Relaxed crystal structures

Ga5TiO4 (P63/mmc), relaxed in r2SCAN:
{"group": "P6_3/mmc", "cell": {"a": 2.903, "c": 35.903}, "sites": [["Ga", "2a", 0, 0, 0], ["Ga", "4e", 0, 0, 0.1605], ["Ga", "4f", "1/3", "2/3", 0.0858], ["Ti", "2c", "1/3", "2/3", 0.25], ["O", "4e", 0, 0, 0.2169], ["O", "4f", "1/3", "2/3", 0.0289]]}

Ga5TiO4 (P-3m1), relaxed in r2SCAN:
{"group": "P-3m1", "cell": {"a": 2.943, "c": 17.921}, "sites": [["Ga", "1a", 0, 0, 0], ["O", "2d", "1/3", "2/3", 0.0572], ["Ga", "2d", "1/3", "2/3", 0.1709], ["Ga", "2d", "2/3", "1/3", 0.3208], ["O", "2d", "2/3", "1/3", 0.4394], ["Ti", "1b", 0, 0, 0.5]]}

Ga5TiO4 (P-1), relaxed in r2SCAN:
{"group": "P-1", "cell": {"a": 5.047, "b": 5.091, "c": 36.127, "alpha": 92.14, "beta": 85.49, "gamma": 120.67}, "sites": [["Ti", "2i", 0.3205, 0.6735, 0.006], ["O", "2i", 0.3434, 0.337, 0.0321], ["O", "2i", 0.6562, 0.0416, 0.0336], ["O", "2i", 0.9544, 0.6558, 0.0335], ["Ga", "2i", -0.0281, 0.0136, 0.0561], ["Ga", "2i", 0.6315, 0.3502, 0.0728], ["O", "2i", 0.2545, 0.0152, 0.095], ["O", "2i", -0.0476, 0.3191, 0.0949], ["O", "2i", 0.6463, 0.7105, 0.095], ["Ga", "2i", -0.07, 0.0123, 0.1347], ["Ga", "2i", 0.2711, 0.6821, 0.1166], ["O", "2i", -0.0602, 0.6738, 0.1563], ["O", "2i", 0.2544, 0.3724, 0.1567], ["O", "2i", 0.5557, 0.988, 0.1564], ["Ti", "2i", 0.23, 0.6766, 0.1954], ["Ti", "2i", 0.565, 0.344, 0.1873], ["O", "2i", 0.8682, 0.3753, 0.2185], ["O", "2i", 0.515, 0.6284, 0.2189], ["O", "2i", 0.2572, 0.0189, 0.219], ["Ga", "2i", 0.819, 0.3179, 0.2772], ["Ga", "2i", 0.5366, 0.6354, 0.2761], ["Ga", "2i", 0.1425, 0.0407, 0.2736], ["Ga", "2i", -0.2364, -0.1818, 0.3546], ["Ga", "2i", 0.2666, 0.8067, 0.328], ["Ga", "2i", 0.7513, 0.3087, 0.3561], ["Ga", "2i", 0.2213, 0.8227, 0.4256], ["Ga", "2i", 0.4752, 0.4537, 0.4122], ["Ga", "2i", 0.8754, 0.136, 0.4201], ["Ga", "2i", 0.211, -0.0778, 0.5062], ["Ga", "2i", 0.7049, 0.5179, 0.4736]]}

Ga5TiO4 (P21/c), relaxed in r2SCAN:
{"group": "P2_1/c", "cell": {"a": 21.08, "b": 5.514, "c": 5.085, "beta": 97.38}, "sites": [["Ga", "4e", 0.0548, 0.4247, 0.0368], ["O", "4e", 0.0873, 0.1325, 0.8982], ["O", "4e", 0.1051, 0.6392, 0.8674], ["Ti", "4e", 0.152, 0.9072, 0.068], ["O", "4e", 0.1999, 0.637, 0.2694], ["O", "4e", 0.2146, 0.1302, 0.2444], ["Ga", "4e", 0.2487, 0.4166, 0.104], ["Ga", "4e", 0.3629, 0.4884, 0.1815], ["Ga", "4e", 0.3938, 0.9762, 0.1968], ["Ga", "4e", 0.4812, 0.4281, 0.2401]]}

Ga5TiO4 (C2/m), relaxed in r2SCAN:
{"group": "C2/m", "cell": {"a": 166.245, "b": 3.016, "c": 4.617, "beta": 91.57}, "sites": [["Ga", "4i", 0.0069, 0, 0.0892], ["O", "4i", 0.0103, 0.5, 0.2995], ["O", "4i", 0.0145, 0, 0.7872], ["Ti", "4i", 0.0194, 0.5, 0.5858], ["O", "4i", 0.0243, 0, 0.3844], ["O", "4i", 0.0285, 0.5, 0.8721], ["Ga", "4i", 0.0319, 0, 0.0824], ["Ga", "4i", 0.0458, 0, 0.2608], ["O", "4i", 0.0492, 0.5, 0.4711], ["O", "4i", 0.0533, 0, 0.9588], ["Ti", "4i", 0.0582, 0.5, 0.7574], ["O", "4i", 0.0632, 0, 0.556], ["O", "4i", 0.0673, 0.5, 0.0437], ["Ga", "4i", 0.0707, 0, 0.254], ["Ga", "4i", 0.0846, 0, 0.4322], ["O", "4i", 0.088, 0.5, 0.6425], ["O", "4i", 0.0922, 0, 0.1302], ["Ti", "4i", 0.0971, 0.5, 0.9288], ["O", "4i", 0.102, 0, 0.7275], ["O", "4i", 0.1061, 0.5, 0.2152], ["Ga", "4i", 0.1096, 0, 0.4254], ["Ga", "4i", 0.1234, 0, 0.6021], ["O", "4i", 0.1269, 0.5, 0.8113], ["O", "4i", 0.131, 0, 0.2994], ["Ti", "4i", 0.1359, 0.5, 0.0993], ["O", "4i", 0.1409, 0, 0.8999], ["O", "4i", 0.1449, 0.5, 0.3868], ["Ga", "4i", 0.1484, 0, 0.5963], ["Ga", "4i", 0.1628, 0, 0.7235], ["Ga", "4i", 0.1666, 0.5, 0.2124], ["Ga", "4i", 0.1784, 0, 0.7836], ["Ga", "4i", 0.1825, 0.5, 0.3041], ["Ga", "4i", 0.1939, 0, 1.0177], ["Ga", "4i", 0.1978, 0.5, 0.5455], ["Ga", "4i", 0.2091, 0, 0.215], ["Ga", "4i", 0.2135, 0.5, 0.742], ["Ga", "4i", 0.2247, 0, 0.4204], ["Ga", "4i", 0.2288, 0.5, 0.9507], ["Ga", "4i", 0.2401, 0, 0.6352], ["Ga", "4i", 0.2444, 0.5, 0.1656]]}

Ga2TiO4 (P2/m), relaxed in r2SCAN:
{"group": "P2/m", "cell": {"a": 6.464, "b": 3.01, "c": 4.658, "beta": 95.3}, "sites": [["Ga", "2m", 0.1795, 0, 0.9441], ["O", "2n", 0.269, 0.5, 0.751], ["O", "2m", 0.3711, 0, 0.2805], ["Ti", "1h", 0.5, 0.5, 0.5]]}

Ga5TiO4 (P21/c), relaxed in r2SCAN:
{"group": "P2_1/c", "cell": {"a": 41.58, "b": 5.53, "c": 5.022, "beta": 91.36}, "sites": [["Ga", "4e", 0.0273, 0.567, 0.9665], ["O", "4e", 0.0393, 0.628, 0.6127], ["O", "4e", 0.0607, 0.1291, 0.6148], ["Ga", "4e", 0.0727, 0.0645, 0.9743], ["Ga", "4e", 0.1277, 0.924, 0.033], ["O", "4e", 0.1442, 0.6323, 0.8821], ["O", "4e", 0.1524, 0.1451, 0.8433], ["Ti", "4e", 0.1764, 0.4131, 0.03], ["O", "4e", 0.201, 0.1243, 0.1989], ["O", "4e", 0.2059, 0.6258, 0.1992], ["Ti", "4e", 0.2305, 0.9117, 0.041], ["O", "4e", 0.2554, 0.6442, 0.8618], ["O", "4e", 0.2613, 0.1299, 0.897], ["Ga", "4e", 0.2788, 0.4172, 0.0573], ["Ga", "4e", 0.3376, 0.4055, 0.0516], ["Ga", "4e", 0.3521, 0.9058, 0.0531], ["Ga", "4e", 0.3994, 0.4578, 0.0763], ["Ga", "4e", 0.4156, 0.9628, 0.08], ["Ga", "4e", 0.4629, 0.6212, 0.1962], ["Ga", "4e", 0.4739, 0.1374, 0.2188]]}

Ga5TiO4 (P-1), relaxed in r2SCAN:
{"group": "P-1", "cell": {"a": 22.103, "b": 12.076, "c": 4.57, "alpha": 90.03, "beta": 97.09, "gamma": 86.96}, "sites": [["Ga", "2i", 0.0525, -0.0044, 0.1133], ["Ga", "2i", 0.0534, 0.2452, 0.112], ["Ga", "2i", 0.0524, 0.4945, 0.1184], ["Ga", "2i", 0.0516, 0.7445, 0.1192], ["O", "2i", 0.0794, 0.1179, 0.3351], ["O", "2i", 0.0793, 0.3668, 0.3397], ["O", "2i", 0.0773, 0.6171, 0.3439], ["O", "2i", 0.0775, 0.868, 0.3387], ["O", "2i", 0.1103, -0.0102, 0.8382], ["O", "2i", 0.1118, 0.2397, 0.8393], ["O", "2i", 0.1108, 0.4883, 0.846], ["O", "2i", 0.1098, 0.7397, 0.8459], ["Ti", "2i", 0.1493, 0.11, 0.6507], ["Ti", "2i", 0.1484, 0.361, 0.6603], ["Ti", "2i", 0.1475, 0.6109, 0.6603], ["Ti", "2i", 0.1464, 0.8606, 0.6574], ["O", "2i", 0.1861, -0.0191, 0.4697], ["O", "2i", 0.1886, 0.2322, 0.4746], ["O", "2i", 0.1846, 0.4834, 0.474], ["O", "2i", 0.183, 0.7316, 0.4701], ["O", "2i", 0.2156, 0.1029, 0.973], ["O", "2i", 0.2182, 0.356, 0.9795], ["O", "2i", 0.2174, 0.6045, 0.9774], ["O", "2i", 0.2162, 0.8532, 0.9701], ["Ga", "2i", 0.2433, -0.0253, 0.191], ["Ga", "2i", 0.2442, 0.2253, 0.1913], ["Ga", "2i", 0.2432, 0.4778, 0.2065], ["Ga", "2i", 0.2418, 0.7283, 0.2018], ["Ga", "2i", 0.4004, 0.0527, 0.8482], ["Ga", "2i", 0.3482, 0.4903, 0.4508], ["Ga", "2i", 0.3562, 0.2068, 0.2003], ["Ga", "2i", 0.3472, 0.7098, 0.4241], ["Ga", "2i", 0.3851, 0.3692, 0.9068], ["Ga", "2i", 0.434, 0.8318, 0.5674], ["Ga", "2i", 0.3808, 0.6127, 0.9438], ["Ga", "2i", 0.353, -0.0131, 0.3407], ["Ga", "2i", 0.4806, 0.8986, 0.0691], ["Ga", "2i", 0.4604, 0.438, 0.3744], ["Ga", "2i", 0.4516, 0.2183, 0.5513], ["Ga", "2i", 0.4911, 0.6524, 0.0619]]}

Ga5TiO4 (P-1), relaxed in r2SCAN:
{"group": "P-1", "cell": {"a": 4.523, "b": 6.037, "c": 22.282, "alpha": 90.56, "beta": 93.15, "gamma": 90.31}, "sites": [["Ga", "2i", 0.0056, 0.0071, 0.2402], ["Ga", "2i", 0.0118, 0.5055, 0.2405], ["Ga", "2i", 0.0193, 0.2409, 0.4382], ["Ga", "2i", 0.0723, 0.4779, 0.6521], ["Ga", "2i", 0.0764, 0.4991, 0.9487], ["Ga", "2i", 0.077, 0.9993, 0.9487], ["Ga", "2i", 0.143, 0.0116, 0.6564], ["Ga", "2i", 0.3819, 0.9303, 0.3938], ["Ga", "2i", 0.4367, 0.7762, 0.5028], ["Ga", "2i", 0.4629, 0.5067, 0.4065], ["Ti", "2i", 0.4641, 0.7561, 0.1458], ["Ti", "2i", 0.4676, 0.2559, 0.1461], ["O", "2i", 0.2156, 0.2547, 0.2157], ["O", "2i", 0.2142, 0.7572, 0.2157], ["O", "2i", 0.2429, 0.0013, 0.1101], ["O", "2i", 0.2433, 0.5017, 0.1103], ["O", "2i", 0.2826, 0.2494, 0.9239], ["O", "2i", 0.2825, 0.7488, 0.924], ["O", "2i", 0.3111, 0.9942, 0.8188], ["O", "2i", 0.3114, 0.4949, 0.8173]]}
